Relaxed surfaces of In6Ni13N4PtPd4 (Pmm2)

Miller indices refer to the conventional cell with roughly a = 3.9 Å, b = 3.9 Å, c = 23.5 Å. A slab's termination, or an adsorbate's site, needn't be the most stable one. Unless it was free, the lattice is the bulk crystal's, which may come from another functional.

A (001) slab (6 In, 4 N, 13 Ni, 4 Pd and 1 Pt atoms), relaxed in r2SCAN with the first 13 atoms held:
28
Lattice="3.8636 0 0 0 3.8677 0 0 0 35.9004" pbc="T T F"
Pd 1.932 0 12.984
Pt 0 1.934 12.968
In 0 0 15.102
Pd 1.932 1.934 15.079
Pd 1.932 0 17.198
Pd 0 1.934 17.197
In 0 0 19.121
Ni 1.932 1.934 19.252
Ni 1.932 0 21.105
Ni 0 1.934 21.102
N 1.932 1.934 21.109
In 0 0 23.007
Ni 1.932 1.934 22.999
In 0 0 6.997
Ni 1.932 1.934 7.3
Ni 1.932 0 9.103
Ni 0 1.934 9.108
N 1.932 1.934 9.109
In 0 0 11.036
Ni 1.932 1.934 10.962
Ni 1.932 0 24.92
Ni 0 1.934 24.92
N 1.932 1.934 24.915
Ni 1.932 1.934 26.825
In 0 0 26.856
Ni 1.932 0 28.646
Ni 0 1.934 28.646
N 1.932 1.934 28.734

A (010) slab (18 In, 12 N, 39 Ni, 12 Pd and 3 Pt atoms), relaxed in r2SCAN with the first 28 atoms held:
84
Lattice="3.8636 0 0 0 23.4695 0 0 0 24.0093" pbc="T T F"
Ni 1.932 -0.001 11.038
Ni 0 1.904 11.038
N 1.932 1.902 11.038
Ni 1.932 3.824 11.038
Ni 0 5.721 11.038
N 1.932 5.715 11.038
Ni 1.932 7.572 11.038
Pd 0 9.627 11.038
Pd 1.932 11.745 11.038
Pt 0 13.856 11.038
Ni 1.932 15.887 11.038
Ni 0 17.745 11.038
N 1.932 17.753 11.038
Ni 1.932 19.643 11.038
Ni 0 21.563 11.038
N 1.932 21.566 11.038
In 0 -0.001 12.972
Ni 1.932 1.904 12.972
In 0 3.816 12.972
Ni 1.932 5.719 12.972
In 0 7.703 12.972
Pd 1.932 9.626 12.972
In 0 11.722 12.972
Pd 1.932 13.84 12.972
In 0 15.785 12.972
Ni 1.932 17.75 12.972
In 0 19.654 12.972
Ni 1.932 21.563 12.972
Pd 0 9.521 7.059
Pd 1.932 11.833 7.084
Pt 0 13.999 7.136
N 1.932 1.883 7.193
N 1.932 5.656 7.201
N 1.932 17.789 7.187
N 1.932 21.567 7.193
Ni 0 1.902 7.274
Ni 1.932 3.777 7.312
Ni 0 5.667 7.324
Ni 1.932 7.468 7.332
Ni 1.932 15.959 7.278
Ni 0 17.764 7.311
Ni 1.932 19.668 7.307
Ni 0 21.555 7.272
Ni 1.932 23.461 7.291
In 0 11.719 8.947
Pd 1.932 9.664 9.018
Ni 1.932 1.879 9.121
In 0 3.779 9.119
Ni 1.932 5.66 9.136
In 0 7.727 9.089
Pd 1.932 13.838 9.068
In 0 15.802 9.111
Ni 1.932 17.791 9.123
In 0 19.676 9.11
Ni 1.932 21.575 9.12
In 0 23.463 9.092
Ni 1.932 3.815 14.836
Ni 1.932 19.652 14.836
Ni 1.932 -0.001 14.861
Ni 0 1.901 14.89
N 1.932 1.899 14.877
Ni 0 5.74 14.866
N 1.932 5.711 14.865
Ni 1.932 7.589 14.931
Ni 1.932 15.869 14.941
Ni 0 17.719 14.867
N 1.932 17.756 14.868
Ni 0 21.565 14.891
N 1.932 21.568 14.877
Pd 0 9.626 14.96
Pd 1.932 11.745 14.97
Pt 0 13.867 14.956
Ni 1.932 1.908 16.696
Ni 1.932 5.663 16.683
Ni 1.932 17.809 16.687
Ni 1.932 21.562 16.696
In 0 7.652 16.928
Pd 1.932 9.61 16.899
In 0 11.728 16.922
Pd 1.932 13.857 16.903
In 0 0 17.031
In 0 3.808 17.024
In 0 15.833 16.956
In 0 19.665 17.028

A (100) slab (18 In, 12 N, 39 Ni, 12 Pd and 3 Pt atoms), relaxed in r2SCAN with the first 28 atoms held:
84
Lattice="3.8677 0 0 0 23.4695 0 0 0 23.9991" pbc="T T F"
In 0 0.001 11.034
Ni 1.934 1.906 11.034
In 0 3.816 11.034
Ni 1.934 5.724 11.034
In 0 7.685 11.034
Pt 1.934 9.613 11.034
In 0 11.748 11.034
Pd 1.934 13.843 11.034
In 0 15.767 11.034
Ni 1.934 17.748 11.034
In 0 19.653 11.034
Ni 1.934 21.566 11.034
Ni 1.934 0.001 12.965
Ni 0 1.906 12.965
N 1.934 1.904 12.965
Ni 1.934 3.827 12.965
Ni 0 5.719 12.965
N 1.934 5.717 12.965
Ni 1.934 7.582 12.965
Pd 0 9.63 12.965
Pd 1.934 11.724 12.965
Pd 0 13.844 12.965
Ni 1.934 15.898 12.965
Ni 0 17.751 12.965
N 1.934 17.754 12.965
Ni 1.934 19.645 12.965
Ni 0 21.565 12.965
N 1.934 21.567 12.965
In 0 0.001 6.979
In 0 3.808 6.978
In 0 7.653 7.013
In 0 11.699 7.047
In 0 19.66 6.985
Pd 1.934 13.844 7.103
In 0 15.809 7.078
Pt 1.934 9.586 7.181
Ni 1.934 1.913 7.311
Ni 1.934 5.661 7.319
Ni 1.934 17.803 7.322
Ni 1.934 21.559 7.311
Pd 1.934 11.737 9.033
Pd 0 13.841 9.04
Ni 1.934 0.001 9.143
Ni 0 1.903 9.115
N 1.934 1.903 9.129
N 1.934 5.716 9.135
Ni 0 5.751 9.124
Ni 1.934 7.594 9.07
Pd 0 9.624 9.08
Ni 1.934 15.877 9.073
Ni 0 17.728 9.138
N 1.934 17.755 9.14
Ni 0 21.569 9.117
N 1.934 21.569 9.129
Ni 1.934 3.819 9.169
Ni 1.934 19.653 9.17
In 0 0.002 14.911
Ni 1.934 1.883 14.882
In 0 3.776 14.886
Ni 1.934 5.647 14.864
In 0 7.68 14.897
In 0 15.761 14.906
Ni 1.934 17.816 14.867
In 0 19.692 14.883
Ni 1.934 21.589 14.881
Pt 1.934 9.628 14.969
In 0 11.761 15.034
Pd 1.934 13.833 14.972
Ni 1.934 7.464 16.644
Ni 1.934 0.002 16.713
Ni 0 1.907 16.732
Ni 1.934 3.778 16.698
Ni 0 5.656 16.684
Ni 1.934 16.012 16.675
Ni 0 17.808 16.678
Ni 1.934 19.694 16.691
Ni 0 21.565 16.73
N 1.934 1.888 16.812
N 1.934 5.653 16.809
N 1.934 17.822 16.804
N 1.934 21.584 16.81
Pd 0 9.504 16.909
Pd 1.934 11.717 16.877
Pd 0 13.99 16.935

A (011) slab (18 In, 12 N, 39 Ni, 12 Pd and 3 Pt atoms), relaxed in r2SCAN with the first 35 atoms held:
84
Lattice="3.8636 0 0 0 23.7861 0 0 0 27.0119" pbc="T T F"
Ni 1.932 9.043 11.32
In 0 21.279 11.264
Ni 0 7.218 11.621
N 1.932 7.211 11.622
Ni 1.932 19.401 11.574
Ni 1.932 5.346 11.93
In 0 17.461 11.893
N 1.932 3.449 12.242
Ni 0 3.451 12.242
Pd 1.932 15.542 12.209
Ni 1.932 1.572 12.552
In 0 13.452 12.554
Pd 1.932 11.384 12.895
Ni 0 23.477 12.862
N 1.932 23.48 12.861
In 0 9.487 13.207
Ni 1.932 21.582 13.174
Ni 1.932 7.529 13.53
Ni 0 19.71 13.482
N 1.932 19.718 13.481
In 0 5.652 13.839
Ni 1.932 17.877 13.785
Pt 0 15.873 14.115
Ni 1.932 3.765 14.15
In 0 1.886 14.46
Pd 1.932 13.79 14.458
Ni 1.932 0.006 14.77
Pd 0 11.7 14.803
Ni 1.932 9.672 15.137
In 0 21.908 15.08
Ni 0 7.847 15.438
N 1.932 7.84 15.439
Ni 1.932 20.03 15.39
Ni 1.932 5.975 15.746
In 0 18.09 15.709
Pd 0 10.101 7.136
Ni 1.932 8.285 7.701
N 1.932 6.482 7.85
Ni 0 6.537 7.972
Ni 1.932 4.657 8.259
Ni 0 2.806 8.53
N 1.932 2.773 8.454
In 0 12.757 8.667
Ni 1.932 0.926 8.861
Pd 1.932 10.783 8.977
N 1.932 22.828 9.07
Ni 0 22.833 9.151
In 0 8.835 9.43
Ni 1.932 20.972 9.49
N 1.932 19.089 9.672
Ni 1.932 6.81 9.765
Ni 0 19.104 9.792
In 0 4.966 10.045
Ni 1.932 17.294 10.082
Pt 0 15.25 10.215
Ni 1.932 3.097 10.357
Pd 1.932 13.205 10.542
In 0 1.233 10.636
Pd 0 11.087 10.956
Ni 1.932 23.158 10.97
Ni 0 4.091 16.037
N 1.932 4.086 16.035
Pd 1.932 16.18 16.046
Ni 1.932 2.212 16.319
In 0 14.055 16.5
N 1.932 0.348 16.645
Ni 0 0.344 16.661
Pd 1.932 12.006 16.786
Ni 1.932 22.249 16.906
In 0 10.099 17.105
Ni 1.932 8.115 17.235
N 1.932 20.396 17.248
Ni 0 20.369 17.258
Ni 1.932 18.564 17.607
Ni 1.932 4.374 17.834
In 0 6.307 17.866
Pt 0 16.624 17.979
Pd 1.932 14.642 18.297
Ni 1.932 0.649 18.442
In 0 2.567 18.477
Ni 1.932 20.787 19.027
In 0 22.647 19.1
In 0 18.951 19.666
Pd 1.932 17.114 19.775
